Relaxed surfaces of Rh2MnPb (Fm-3m)

Miller indices refer to the conventional cell with roughly a = 6.3 Å. A slab's termination, or an adsorbate's site, needn't be the most stable one. Unless it was free, the lattice is the bulk crystal's, which may come from another functional.

A (111) slab (4 Mn, 4 Pb and 8 Rh atoms, net moment 18 μB), relaxed in RPBE:
16
Lattice="4.5641 0 0 0 7.9052 0 0 0 21.8731" pbc="T T F"
Mn 0 7.862 7.506
Rh 0 2.531 8.377
Rh 2.282 6.654 8.415
Pb 2.282 1.383 8.938
Pb 0 5.184 8.905
Rh 2.282 3.976 10.093
Rh 0 7.897 10.104
Mn 0 2.642 10.917
Mn 2.282 6.581 10.956
Rh 2.282 1.326 11.769
Rh 0 5.247 11.78
Pb 0 7.84 12.935
Pb 2.282 4.039 12.968
Rh 0 2.568 13.458
Rh 2.282 6.692 13.497
Mn 2.282 1.361 14.367

A (111) slab with O added as an adsorbate (8 Mn, 1 O, 8 Pb and 16 Rh atoms, net moment 35 μB), relaxed in RPBE with the first 18 atoms held:
33
Lattice="4.5641 7.9052 0 -4.5641 7.9052 0 0 0 21.8731" pbc="T T F"
Mn 0 7.862 6.256
Mn 0 15.767 6.256
Rh 0 2.531 7.127
Rh 0 10.436 7.127
Rh -2.282 6.654 7.165
Rh 2.282 6.654 7.165
Pb 0 5.184 7.655
Pb -2.282 9.288 7.688
Pb 2.282 9.288 7.688
Pb 0 13.089 7.655
Rh -2.282 3.976 8.843
Rh 2.282 3.976 8.843
Rh 0 7.897 8.854
Rh 0 15.802 8.854
Mn 0 2.642 9.667
Mn -2.282 6.581 9.706
Mn 2.282 6.581 9.706
Mn 0 10.547 9.667
Rh 0.007 5.25 10.52
Rh -2.282 9.248 10.507
Rh 2.282 9.24 10.543
Rh -0.007 13.155 10.52
Pb 2.282 4.046 11.718
Pb -2.282 4.05 11.727
Pb 0.027 7.825 11.652
Pb -0.027 15.73 11.652
Rh -0.006 2.557 12.195
Rh -2.282 6.712 12.223
Rh 0.006 10.462 12.195
Rh 2.282 6.659 12.434
Mn -2.282 9.257 13.094
Mn 2.282 9.343 13.206
O 2.282 7.866 14.103

A (111) slab with OH added as an adsorbate (1 H, 8 Mn, 1 O, 8 Pb and 16 Rh atoms, net moment 35.6 μB), relaxed in RPBE with the first 18 atoms held:
34
Lattice="4.5641 7.9052 0 -4.5641 7.9052 0 0 0 21.8731" pbc="T T F"
Mn 0 7.862 6.256
Mn 0 15.767 6.256
Rh 0 2.531 7.127
Rh 0 10.436 7.127
Rh -2.282 6.654 7.165
Rh 2.282 6.654 7.165
Pb 0 5.184 7.655
Pb -2.282 9.288 7.688
Pb 2.282 9.288 7.688
Pb 0 13.089 7.655
Rh -2.282 3.976 8.843
Rh 2.282 3.976 8.843
Rh 0 7.897 8.854
Rh 0 15.802 8.854
Mn 0 2.642 9.667
Mn -2.282 6.581 9.706
Mn 2.282 6.581 9.706
Mn 0 10.547 9.667
Rh -0.003 5.249 10.529
Rh -2.282 9.229 10.514
Rh 0.003 13.154 10.528
Rh 2.283 9.239 10.56
Pb -2.283 4.029 11.711
Pb 2.282 4.028 11.718
Pb 0.013 7.844 11.689
Pb -0.014 15.748 11.689
Rh 0.006 2.572 12.184
Rh -2.282 6.692 12.227
Rh 2.281 6.659 12.204
Rh -0.007 10.478 12.186
Mn -2.282 9.257 13.107
Mn 2.279 9.285 13.26
O 2.3 9.304 15.1
H 2.126 10.13 15.578
